Relaxed structures: P4/mmm BaNb4O6(001) on Pnma TiB(001)

2 cells of BaNb4O6(001) on 2 of TiB(001), with [1-10] along [010]; the film is strained by +3.2% and +3.1% in the plane and −2.2% along its normal. The learned potential PET-MAD placed the film on the substrate, for up to three pairs of terminations. DFT then relaxed up to 6 Å on each side of the interface, with the rest of the substrate held and the rest of the film rigid, and the same atoms of each slab alone.

The interface (24 B, 4 Ba, 16 Nb, 24 O and 24 Ti atoms), relaxed in r2SCAN+rVV10:
92
Lattice="6.0944 0 0 0 6.1006 0 0 0 43.2" pbc="T T F"
Ti 2.28 1.105 7.34
Ti 5.327 1.105 7.34
Ti 2.283 4.132 8.348
Ti 5.33 4.132 8.348
B 0.757 5.927 8.448
B 3.805 5.927 8.448
B 2.283 0.151 9.383
B 5.33 0.151 9.383
Ti 0.761 1.974 9.473
Ti 3.808 1.974 9.473
Ti 0.76 4.988 10.606
Ti 3.807 4.988 10.606
B 2.284 3.221 10.757
B 5.331 3.221 10.757
Ti 2.285 1.068 11.748
Ti 5.332 1.068 11.748
B 0.76 2.857 11.659
B 3.807 2.857 11.659
Ti 2.285 4.133 12.899
Ti 5.333 4.133 12.899
B 0.762 5.917 13
B 3.809 5.917 13
B 2.285 0.184 13.911
B 5.333 0.184 13.911
Ti 0.762 1.967 14.012
Ti 3.809 1.967 14.012
Ti 0.755 5.015 15.176
Ti 3.816 5.015 15.176
B 2.285 3.237 15.273
B 5.333 3.236 15.275
B 0.761 2.869 16.186
B 3.81 2.869 16.186
Ti 2.285 1.089 16.267
Ti 5.333 1.098 16.286
Ti 2.285 4.133 17.452
Ti 5.332 4.117 17.46
B 0.757 5.91 17.53
B 3.814 5.91 17.53
B 2.285 0.157 18.358
B 5.333 0.195 18.447
Ti 0.784 1.94 18.556
Ti 3.787 1.94 18.556
B 2.285 3.304 19.701
B 5.333 3.306 19.741
Ti 0.762 5.152 19.747
Ti 3.809 5.152 19.747
B 0.762 2.964 20.526
B 3.808 2.964 20.526
Nb 5.333 1.146 21.178
O 0.763 5.755 21.691
O 3.807 5.755 21.691
O 0.77 2.651 21.935
O 3.801 2.651 21.935
Nb 2.285 4.282 21.887
O 5.332 4.288 23.828
Nb 0.757 5.827 23.842
Nb 3.813 5.828 23.842
O 2.285 1.235 23.854
Nb 0.775 2.777 23.957
Nb 3.796 2.777 23.957
Nb 5.332 1.233 25.844
Nb 2.285 4.311 25.834
O 0.76 5.826 25.924
O 3.81 5.826 25.924
O 0.76 2.775 26.007
O 3.811 2.776 26.007
Ba 2.287 1.25 27.893
O 5.331 1.246 27.895
O 2.284 4.296 27.895
Ba 5.334 4.3 27.893
O 0.762 2.773 29.819
O 3.81 2.775 29.817
O 0.763 5.825 29.817
O 3.809 5.824 29.819
Nb 5.332 1.248 29.936
Nb 2.284 4.298 29.936
O 2.282 1.247 31.927
Nb 0.763 2.779 31.894
Nb 3.808 2.775 31.894
O 5.329 4.297 31.927
Nb 0.761 5.825 31.894
Nb 3.81 5.829 31.894
Nb 5.332 1.25 33.893
Nb 2.285 4.3 33.893
O 0.759 2.772 34.008
O 3.81 2.776 34.008
O 0.763 5.826 34.008
O 3.806 5.822 34.008
Ba 2.287 1.253 35.717
Ba 5.335 4.303 35.717
O 5.322 1.238 35.88
O 2.275 4.289 35.88

The strained slab of P4/mmm BaNb4O6(001) alone (4 Ba, 16 Nb and 24 O atoms), relaxed in r2SCAN+rVV10:
44
Lattice="6.0944 0 0 0 6.1006 0 0 0 28" pbc="T T F"
O 0.762 2.82 6.978
O 3.813 2.818 6.977
O 0.766 5.869 6.978
O 3.809 5.871 6.977
Nb 5.337 1.3 7.097
Nb 2.29 4.351 7.096
Nb 0.763 2.82 9.003
Nb 3.81 2.822 9.004
Nb 0.766 5.872 9.003
Nb 3.809 5.867 9.003
O 2.288 1.296 9.069
O 5.335 4.346 9.069
Nb 5.336 1.296 11.013
Nb 2.288 4.346 11.013
O 0.764 2.821 11.124
O 3.812 2.821 11.124
O 0.764 5.871 11.124
O 3.812 5.872 11.124
Ba 2.289 1.299 13.031
O 5.333 1.295 13.032
O 2.286 4.345 13.032
Ba 5.336 4.349 13.031
O 0.765 2.822 14.956
O 3.812 2.824 14.954
O 0.765 5.875 14.954
O 3.812 5.873 14.956
Nb 5.334 1.297 15.073
Nb 2.287 4.348 15.073
Nb 0.765 2.828 17.031
Nb 3.81 2.825 17.031
Nb 0.763 5.875 17.031
Nb 3.812 5.878 17.031
O 2.285 1.296 17.064
O 5.332 4.346 17.064
Nb 5.335 1.299 19.03
Nb 2.288 4.35 19.03
O 0.761 2.821 19.145
O 3.812 2.825 19.145
O 0.765 5.875 19.145
O 3.808 5.872 19.145
Ba 2.29 1.302 20.855
Ba 5.337 4.353 20.855
O 5.324 1.288 21.018
O 2.277 4.338 21.018

The interface (24 B, 4 Ba, 16 Nb, 24 O and 24 Ti atoms), relaxed in r2SCAN+rVV10:
92
Lattice="6.0944 0 0 0 6.1006 0 0 0 43.2" pbc="T T F"
Ti 2.284 1.151 7.429
Ti 5.332 1.151 7.429
B 0.76 2.709 7.561
B 3.807 2.709 7.561
Ti 2.285 4.114 8.418
Ti 5.332 4.114 8.418
B 0.761 5.915 8.675
B 3.808 5.915 8.675
B 2.284 0.15 9.528
B 5.332 0.15 9.528
Ti 0.76 1.946 9.693
Ti 3.808 1.946 9.693
Ti 0.761 4.99 10.799
Ti 3.808 4.99 10.799
B 2.284 3.22 10.929
B 5.332 3.22 10.929
B 0.76 2.865 11.836
B 3.808 2.865 11.836
Ti 2.285 1.068 11.939
Ti 5.332 1.068 11.939
Ti 2.285 4.133 13.084
Ti 5.333 4.133 13.084
B 0.762 5.917 13.185
B 3.809 5.917 13.185
B 2.285 0.184 14.096
B 5.333 0.184 14.096
Ti 0.762 1.967 14.197
Ti 3.809 1.967 14.197
B 2.285 3.24 15.392
B 5.333 3.236 15.398
Ti 0.757 5.083 15.397
Ti 3.814 5.083 15.397
B 0.764 2.908 16.248
B 3.807 2.908 16.248
Ti 2.285 1.152 16.615
Ti 5.332 1.166 16.632
Ti 2.285 4.075 17.556
Ti 5.332 4.088 17.555
B 0.755 5.904 17.849
B 3.816 5.904 17.849
B 2.285 0.033 18.681
B 5.333 0.033 18.799
Ti 0.766 1.688 19.466
Ti 3.805 1.688 19.465
B 2.285 3.201 19.528
B 5.333 3.182 19.466
Ti 0.775 4.708 19.86
Ti 3.796 4.708 19.86
Nb 5.332 0.154 21.646
O 0.791 1.577 21.611
O 3.78 1.577 21.611
Nb 2.285 3.063 21.707
O 0.793 4.69 21.781
O 3.778 4.69 21.781
O 5.333 3.124 23.736
O 2.285 0.073 23.758
Nb 0.748 1.585 23.752
Nb 3.823 1.585 23.752
Nb 0.753 4.652 23.824
Nb 3.817 4.652 23.824
Nb 5.332 0.079 25.736
Nb 2.285 3.119 25.729
O 0.763 1.596 25.829
O 3.808 1.596 25.829
O 0.763 4.647 25.89
O 3.808 4.646 25.89
Ba 2.287 0.076 27.79
O 5.331 0.073 27.791
O 2.284 3.123 27.791
Ba 5.334 3.127 27.79
O 0.763 1.6 29.715
O 3.81 1.602 29.714
O 0.763 4.652 29.714
O 3.81 4.651 29.715
Nb 5.332 0.075 29.833
Nb 2.284 3.125 29.833
O 2.282 0.074 31.824
Nb 0.763 1.606 31.79
Nb 3.808 1.602 31.79
O 5.33 3.124 31.824
Nb 0.761 4.653 31.79
Nb 3.81 4.656 31.79
Nb 5.333 0.077 33.789
Nb 2.285 3.127 33.789
O 0.759 1.599 33.905
O 3.81 1.603 33.905
O 3.806 4.649 33.905
O 0.763 4.653 33.905
Ba 2.288 0.08 35.614
Ba 5.335 3.13 35.614
O 5.322 0.065 35.777
O 2.275 3.116 35.777

The interface (24 B, 4 Ba, 16 Nb, 24 O and 24 Ti atoms), relaxed in r2SCAN+rVV10:
92
Lattice="6.0944 0 0 0 6.1006 0 0 0 43.2" pbc="T T F"
Ti 2.283 4.271 7.29
Ti 5.33 4.271 7.29
B 0.761 5.835 7.568
B 3.808 5.835 7.568
B 2.284 0.202 8.242
B 5.332 0.202 8.242
Ti 0.761 1.95 8.401
Ti 3.808 1.95 8.401
Ti 0.76 4.994 9.617
Ti 3.807 4.994 9.617
B 2.284 3.222 9.662
B 5.331 3.222 9.662
B 0.761 2.857 10.57
B 3.808 2.857 10.57
Ti 2.285 1.078 10.682
Ti 5.332 1.078 10.682
Ti 2.286 4.133 11.847
Ti 5.333 4.133 11.847
B 0.762 5.918 11.954
B 3.81 5.918 11.954
B 2.285 0.184 12.853
B 5.333 0.184 12.853
Ti 0.762 1.967 12.955
Ti 3.809 1.967 12.955
Ti 0.762 5.018 14.118
Ti 3.809 5.018 14.118
B 2.285 3.234 14.22
B 5.333 3.234 14.22
B 0.762 2.872 15.125
B 3.809 2.869 15.121
Ti 2.284 1.083 15.23
Ti 5.334 1.083 15.23
Ti 2.296 4.147 16.405
Ti 5.322 4.147 16.405
B 0.762 5.909 16.513
B 3.809 5.917 16.536
B 2.288 0.188 17.429
B 5.33 0.188 17.429
Ti 0.762 1.956 17.411
Ti 3.809 1.964 17.46
B 2.288 3.246 18.725
B 5.331 3.246 18.725
Ti 3.809 5.026 18.7
Ti 0.762 5.055 18.707
B 0.762 2.896 19.409
B 3.809 2.806 19.514
Ti 2.217 1.229 19.861
Ti 5.402 1.228 19.861
Nb 0.763 5.463 21.713
O 2.287 1.062 21.784
O 5.334 1.062 21.783
Nb 3.81 2.729 21.88
O 2.297 4.121 21.898
O 5.324 4.12 21.898
Nb 2.297 1.073 23.86
Nb 5.326 1.073 23.86
O 0.763 2.584 23.887
O 3.811 5.649 23.895
Nb 2.297 4.104 23.952
Nb 5.322 4.108 23.951
Nb 3.811 2.587 25.869
Nb 0.763 5.64 25.869
O 2.286 1.061 25.954
O 5.336 1.063 25.954
O 2.285 4.116 26.032
O 5.337 4.115 26.032
Ba 0.764 2.593 27.916
O 3.808 2.589 27.917
O 0.761 5.639 27.917
Ba 3.812 5.643 27.916
O 2.287 1.066 29.841
O 5.335 1.068 29.84
O 2.288 4.118 29.84
O 5.334 4.117 29.841
Nb 3.809 2.591 29.958
Nb 0.762 5.642 29.958
Nb 2.287 1.072 31.916
Nb 5.333 1.068 31.916
O 0.76 2.59 31.95
Nb 2.285 4.119 31.916
Nb 5.335 4.122 31.916
O 3.807 5.641 31.95
Nb 3.81 2.594 33.915
Nb 0.763 5.644 33.915
O 2.284 1.065 34.031
O 5.335 1.069 34.031
O 2.288 4.119 34.031
O 5.331 4.115 34.031
Ba 0.765 2.596 35.74
Ba 3.812 5.647 35.74
O 3.8 2.582 35.903
O 0.752 5.632 35.903
